Relaxed point defects in Ta2W4Mo3 (P4/nmm)

Each is one defect in a periodic cell, named by the atoms that it adds and removes. Nearby atoms may have rearranged, and its site needn't be the most stable one. Unless it was free, the lattice is the bulk crystal's, which may come from another functional.

Cu in place of one Ta atom (CuMo48Ta31W64), relaxed in r2SCAN:
144
Lattice="6.3628 6.3628 0 -6.3628 6.3628 0 0 0 28.7822" pbc="T T T"
W 0.795 0.795 0.774
W -2.386 3.977 0.773
W 0.795 3.976 0.775
W 3.977 3.977 0.773
W -2.386 7.158 0.775
W 0.795 7.158 0.774
W 3.977 7.158 0.775
W 0.795 10.34 0.775
Ta -0.796 2.387 2.44
Ta 2.387 2.387 2.44
Ta -3.976 5.567 2.44
Ta -0.795 5.568 2.44
Ta 2.386 5.568 2.44
Ta 5.567 5.567 2.44
Ta -0.795 8.748 2.44
Ta 2.386 8.748 2.44
Mo 0.795 0.795 4.094
Mo -2.386 3.977 4.076
Mo 0.795 3.976 4.077
Mo 3.977 3.977 4.076
Mo -2.387 7.158 4.077
Mo 0.795 7.158 4.077
Mo 3.977 7.158 4.077
Mo 0.795 10.34 4.077
W -0.795 2.386 5.617
W 2.386 2.386 5.617
W -3.977 5.567 5.617
W -0.794 5.568 5.616
W 2.385 5.568 5.616
W 5.567 5.567 5.617
W -0.794 8.748 5.616
W 2.385 8.748 5.616
W -2.386 3.977 7.22
W 0.795 3.97 7.23
W 3.977 3.977 7.22
W -2.392 7.158 7.23
W 0.795 7.158 7.234
W 3.983 7.158 7.23
W 0.795 10.346 7.23
W 0.795 0.795 7.261
Mo -0.792 2.383 8.755
Mo 2.383 2.383 8.755
Mo -3.98 5.571 8.755
Mo -0.797 5.566 8.77
Mo 2.387 5.566 8.77
Mo 5.571 5.571 8.755
Mo -0.797 8.75 8.77
Mo 2.387 8.75 8.77
Cu 0.795 0.795 10.399
Ta 0.795 3.934 10.403
Ta -2.386 3.977 10.404
Ta 3.977 3.977 10.404
Ta -2.429 7.158 10.403
Ta 0.795 7.158 10.403
Ta 4.019 7.158 10.403
Ta 0.795 10.382 10.403
Mo -0.796 5.566 12.035
Mo 2.387 5.566 12.035
Mo -0.796 8.75 12.035
Mo 2.387 8.75 12.035
Mo -0.792 2.382 12.05
Mo 2.382 2.382 12.05
Mo -3.98 5.571 12.05
Mo 5.571 5.571 12.05
W 0.795 0.795 13.545
W -2.386 3.977 13.586
W 0.795 3.97 13.576
W 3.977 3.977 13.586
W -2.392 7.158 13.576
W 0.795 7.158 13.572
W 3.983 7.158 13.576
W 0.795 10.346 13.576
W -0.796 2.386 15.189
W 2.386 2.386 15.189
W -3.976 5.567 15.189
W -0.794 5.568 15.19
W 2.385 5.568 15.19
W 5.567 5.567 15.189
W -0.794 8.748 15.19
W 2.385 8.748 15.19
Mo 0.795 0.795 16.714
Mo -2.386 3.977 16.731
Mo 0.795 3.976 16.731
Mo 3.977 3.977 16.731
Mo -2.387 7.158 16.731
Mo 0.795 7.158 16.73
Mo 3.977 7.158 16.731
Mo 0.795 10.34 16.731
Ta -0.796 2.387 18.371
Ta 2.387 2.387 18.371
Ta -3.976 5.566 18.371
Ta -0.795 5.568 18.372
Ta 2.385 5.568 18.372
Ta 5.566 5.566 18.371
Ta -0.795 8.748 18.372
Ta 2.385 8.748 18.372
Mo 0.795 0.795 20.018
Mo -2.386 3.977 20.018
Mo 0.795 3.976 20.018
Mo 3.977 3.977 20.018
Mo -2.386 7.158 20.018
Mo 0.795 7.158 20.017
Mo 3.977 7.158 20.018
Mo 0.795 10.34 20.018
W -0.795 2.386 21.555
W 2.386 2.386 21.555
W -3.977 5.567 21.555
W -0.795 5.568 21.557
W 2.386 5.568 21.557
W 5.567 5.567 21.555
W -0.795 8.749 21.557
W 2.386 8.749 21.557
W 0.795 0.795 23.174
W -2.386 3.977 23.173
W 0.795 3.977 23.175
W 3.977 3.977 23.173
W -2.386 7.158 23.175
W 0.795 7.158 23.172
W 3.977 7.158 23.175
W 0.795 10.339 23.175
Mo -0.796 2.386 24.712
Mo 2.386 2.386 24.712
Mo -3.976 5.567 24.712
Mo -0.795 5.568 24.712
Mo 2.386 5.568 24.712
Mo 5.567 5.567 24.712
Mo -0.795 8.749 24.712
Mo 2.386 8.749 24.712
Ta 0.795 0.795 26.351
Ta -2.386 3.977 26.35
Ta 0.795 3.977 26.351
Ta 3.977 3.977 26.35
Ta -2.386 7.158 26.351
Ta 0.795 7.158 26.351
Ta 3.976 7.158 26.351
Ta 0.795 10.339 26.351
W -0.795 2.386 28.017
W 2.386 2.386 28.017
W -3.977 5.567 28.017
W -0.795 5.568 28.016
W 2.386 5.568 28.016
W 5.567 5.567 28.017
W -0.795 8.749 28.016
W 2.386 8.749 28.016

Cu in place of one W atom (CuMo48Ta32W63), relaxed in r2SCAN:
144
Lattice="6.3628 6.3628 0 -6.3628 6.3628 0 0 0 28.7822" pbc="T T T"
Cu 0.797 0.796 0.742
W -2.384 3.978 0.774
W 0.797 3.962 0.766
W 3.978 3.978 0.774
W -2.4 7.159 0.766
W 0.797 7.159 0.775
W 3.994 7.159 0.766
W 0.797 10.356 0.766
Ta -0.776 2.369 2.421
Ta 2.37 2.369 2.421
Ta -3.993 5.586 2.421
Ta -0.8 5.562 2.433
Ta 2.394 5.562 2.433
Ta 5.587 5.586 2.421
Ta -0.8 8.756 2.433
Ta 2.394 8.756 2.433
Mo 0.797 0.796 4.084
Mo -2.384 3.978 4.076
Mo 0.797 3.971 4.062
Mo 3.978 3.978 4.076
Mo -2.391 7.159 4.062
Mo 0.797 7.159 4.063
Mo 3.985 7.159 4.062
Mo 0.797 10.347 4.062
W -0.796 2.389 5.605
W 2.39 2.389 5.605
W -3.973 5.566 5.605
W -0.794 5.568 5.603
W 2.388 5.568 5.603
W 5.567 5.566 5.605
W -0.794 8.75 5.603
W 2.388 8.75 5.603
W 0.797 0.796 7.223
W -2.384 3.978 7.224
W 0.797 3.978 7.22
W 3.978 3.978 7.224
W -2.384 7.159 7.22
W 0.797 7.159 7.218
W 3.978 7.159 7.22
W 0.797 10.34 7.22
Mo -0.794 2.387 8.759
Mo 2.388 2.387 8.759
Mo -3.975 5.568 8.759
Mo -0.793 5.569 8.759
Mo 2.388 5.569 8.759
Mo 5.569 5.568 8.759
Mo -0.793 8.75 8.759
Mo 2.388 8.75 8.759
Ta 0.797 0.796 10.405
Ta -2.384 3.978 10.405
Ta 0.797 3.978 10.402
Ta 3.979 3.978 10.405
Ta -2.384 7.159 10.402
Ta 0.797 7.159 10.402
Ta 3.978 7.159 10.402
Ta 0.797 10.34 10.402
Mo -0.794 2.387 12.045
Mo 2.388 2.387 12.045
Mo -3.975 5.568 12.045
Mo -0.793 5.569 12.045
Mo 2.388 5.569 12.045
Mo 5.569 5.568 12.045
Mo -0.793 8.75 12.045
Mo 2.388 8.75 12.045
W 0.797 0.796 13.583
W -2.384 3.978 13.585
W 0.797 3.978 13.584
W 3.978 3.978 13.585
W -2.384 7.159 13.584
W 0.797 7.159 13.584
W 3.978 7.159 13.584
W 0.797 10.34 13.584
W -0.794 2.387 15.2
W 2.388 2.387 15.2
W -3.975 5.568 15.2
W -0.794 5.568 15.2
W 2.388 5.568 15.2
W 5.569 5.568 15.2
W -0.794 8.75 15.2
W 2.388 8.75 15.2
Mo 0.797 0.796 16.739
Mo -2.384 3.978 16.739
Mo 0.797 3.978 16.738
Mo 3.978 3.978 16.739
Mo -2.384 7.159 16.738
Mo 0.797 7.159 16.739
Mo 3.978 7.159 16.738
Mo 0.797 10.34 16.738
Ta -0.794 2.387 18.381
Ta 2.388 2.387 18.381
Ta -3.975 5.568 18.381
Ta -0.793 5.569 18.38
Ta 2.388 5.569 18.38
Ta 5.569 5.568 18.381
Ta -0.793 8.75 18.38
Ta 2.388 8.75 18.38
Mo 0.797 0.796 20.024
Mo -2.384 3.978 20.023
Mo 0.797 3.977 20.024
Mo 3.978 3.978 20.023
Mo -2.385 7.159 20.024
Mo 0.797 7.159 20.024
Mo 3.979 7.159 20.024
Mo 0.797 10.341 20.024
W -0.794 2.387 21.564
W 2.388 2.387 21.564
W -3.975 5.568 21.564
W -0.794 5.568 21.562
W 2.388 5.568 21.562
W 5.569 5.568 21.564
W -0.794 8.75 21.562
W 2.388 8.75 21.562
W 0.797 0.796 23.188
W -2.384 3.978 23.175
W 0.797 3.977 23.177
W 3.978 3.978 23.175
W -2.385 7.159 23.177
W 0.797 7.159 23.178
W 3.979 7.159 23.177
W 0.797 10.341 23.177
Mo -0.791 2.385 24.72
Mo 2.386 2.385 24.72
Mo -3.977 5.571 24.72
Mo -0.794 5.568 24.715
Mo 2.388 5.568 24.715
Mo 5.571 5.571 24.721
Mo -0.794 8.75 24.715
Mo 2.388 8.75 24.715
Ta -2.384 3.978 26.337
Ta 3.979 3.978 26.337
Ta 0.797 0.796 26.379
Ta 0.797 3.971 26.351
Ta -2.391 7.159 26.351
Ta 0.797 7.159 26.354
Ta 3.986 7.159 26.351
Ta 0.797 10.348 26.351
W -0.793 2.386 28.025
W 2.387 2.386 28.025
W -3.976 5.569 28.025
W -0.795 5.567 28.015
W 2.389 5.567 28.015
W 5.57 5.569 28.025
W -0.795 8.751 28.015
W 2.389 8.751 28.015

Cu in place of one Mo atom (CuMo47Ta32W64), relaxed in r2SCAN:
144
Lattice="6.3628 6.3628 0 -6.3628 6.3628 0 0 0 28.7822" pbc="T T T"
W 0.795 0.795 0.759
W -2.386 3.977 0.765
W 0.795 3.97 0.778
W 3.977 3.977 0.765
W -2.393 7.158 0.778
W 0.795 7.158 0.777
W 3.984 7.158 0.778
W 0.795 10.347 0.778
Ta -0.78 2.37 2.444
Ta 2.37 2.37 2.444
Ta -3.992 5.583 2.444
Ta -0.802 5.561 2.434
Ta 2.393 5.561 2.434
Ta 5.583 5.583 2.444
Ta -0.802 8.756 2.434
Ta 2.393 8.756 2.434
Cu 0.795 0.795 4.112
Mo -2.386 3.977 4.066
Mo 0.795 3.956 4.079
Mo 3.977 3.977 4.066
Mo -2.406 7.158 4.079
Mo 0.795 7.158 4.067
Mo 3.997 7.158 4.079
Mo 0.795 10.36 4.079
W -0.799 2.389 5.608
W 2.389 2.389 5.608
W -3.973 5.564 5.608
W -0.794 5.568 5.605
W 2.385 5.568 5.605
W 5.564 5.564 5.608
W -0.794 8.748 5.605
W 2.385 8.748 5.605
W 0.795 0.795 7.173
W -2.386 3.977 7.227
W 0.795 3.973 7.222
W 3.977 3.977 7.227
W -2.389 7.158 7.222
W 0.795 7.158 7.218
W 3.98 7.158 7.222
W 0.795 10.343 7.222
Mo -0.793 2.384 8.757
Mo 2.384 2.384 8.757
Mo -3.979 5.57 8.757
Mo -0.796 5.567 8.758
Mo 2.387 5.567 8.758
Mo 5.57 5.57 8.757
Mo -0.796 8.749 8.758
Mo 2.387 8.749 8.758
Ta 0.795 0.795 10.389
Ta -2.386 3.977 10.403
Ta 0.795 3.976 10.405
Ta 3.977 3.977 10.403
Ta -2.387 7.158 10.405
Ta 0.795 7.158 10.403
Ta 3.977 7.158 10.405
Ta 0.795 10.34 10.405
Mo -0.795 2.386 12.042
Mo 2.386 2.386 12.042
Mo -3.977 5.567 12.042
Mo -0.795 5.568 12.043
Mo 2.386 5.568 12.043
Mo 5.567 5.567 12.042
Mo -0.795 8.749 12.043
Mo 2.386 8.749 12.043
W 0.795 0.795 13.582
W -2.386 3.977 13.582
W 0.795 3.977 13.582
W 3.977 3.977 13.582
W -2.386 7.158 13.582
W 0.795 7.158 13.582
W 3.977 7.158 13.582
W 0.795 10.34 13.582
W -0.795 2.386 15.196
W 2.386 2.386 15.196
W -3.977 5.567 15.196
W -0.795 5.568 15.197
W 2.386 5.568 15.197
W 5.567 5.567 15.196
W -0.795 8.749 15.197
W 2.386 8.749 15.197
Mo 0.795 0.795 16.735
Mo -2.386 3.977 16.735
Mo 0.795 3.976 16.737
Mo 3.977 3.977 16.735
Mo -2.387 7.158 16.737
Mo 0.795 7.158 16.735
Mo 3.977 7.158 16.737
Mo 0.795 10.34 16.737
Ta -0.795 2.386 18.378
Ta 2.386 2.386 18.378
Ta -3.977 5.567 18.378
Ta -0.795 5.568 18.378
Ta 2.386 5.568 18.378
Ta 5.567 5.567 18.378
Ta -0.795 8.749 18.378
Ta 2.386 8.749 18.378
Mo 0.795 0.795 20.022
Mo -2.386 3.977 20.021
Mo 0.795 3.977 20.021
Mo 3.977 3.977 20.021
Mo -2.386 7.158 20.021
Mo 0.795 7.158 20.021
Mo 3.977 7.158 20.021
Mo 0.795 10.339 20.021
W -0.796 2.386 21.559
W 2.386 2.386 21.559
W -3.977 5.567 21.559
W -0.795 5.568 21.559
W 2.386 5.568 21.559
W 5.567 5.567 21.559
W -0.795 8.749 21.559
W 2.386 8.749 21.559
W 0.795 0.795 23.174
W -2.386 3.977 23.174
W 0.795 3.977 23.176
W 3.977 3.977 23.174
W -2.386 7.158 23.176
W 0.795 7.158 23.176
W 3.977 7.158 23.176
W 0.795 10.339 23.176
Mo -0.795 2.386 24.712
Mo 2.386 2.386 24.712
Mo -3.977 5.568 24.712
Mo -0.795 5.568 24.713
Mo 2.386 5.568 24.713
Mo 5.568 5.568 24.712
Mo -0.795 8.749 24.713
Mo 2.386 8.749 24.713
Ta 0.795 0.795 26.348
Ta -2.386 3.977 26.347
Ta 3.977 3.977 26.347
Ta 0.795 3.977 26.351
Ta -2.386 7.158 26.351
Ta 0.795 7.158 26.353
Ta 3.977 7.158 26.351
Ta 0.795 10.339 26.351
W -0.797 2.388 28.014
W 2.388 2.388 28.014
W -3.975 5.566 28.014
W -0.796 5.567 28.017
W 2.387 5.567 28.017
W 5.566 5.566 28.014
W -0.796 8.75 28.017
W 2.387 8.75 28.017
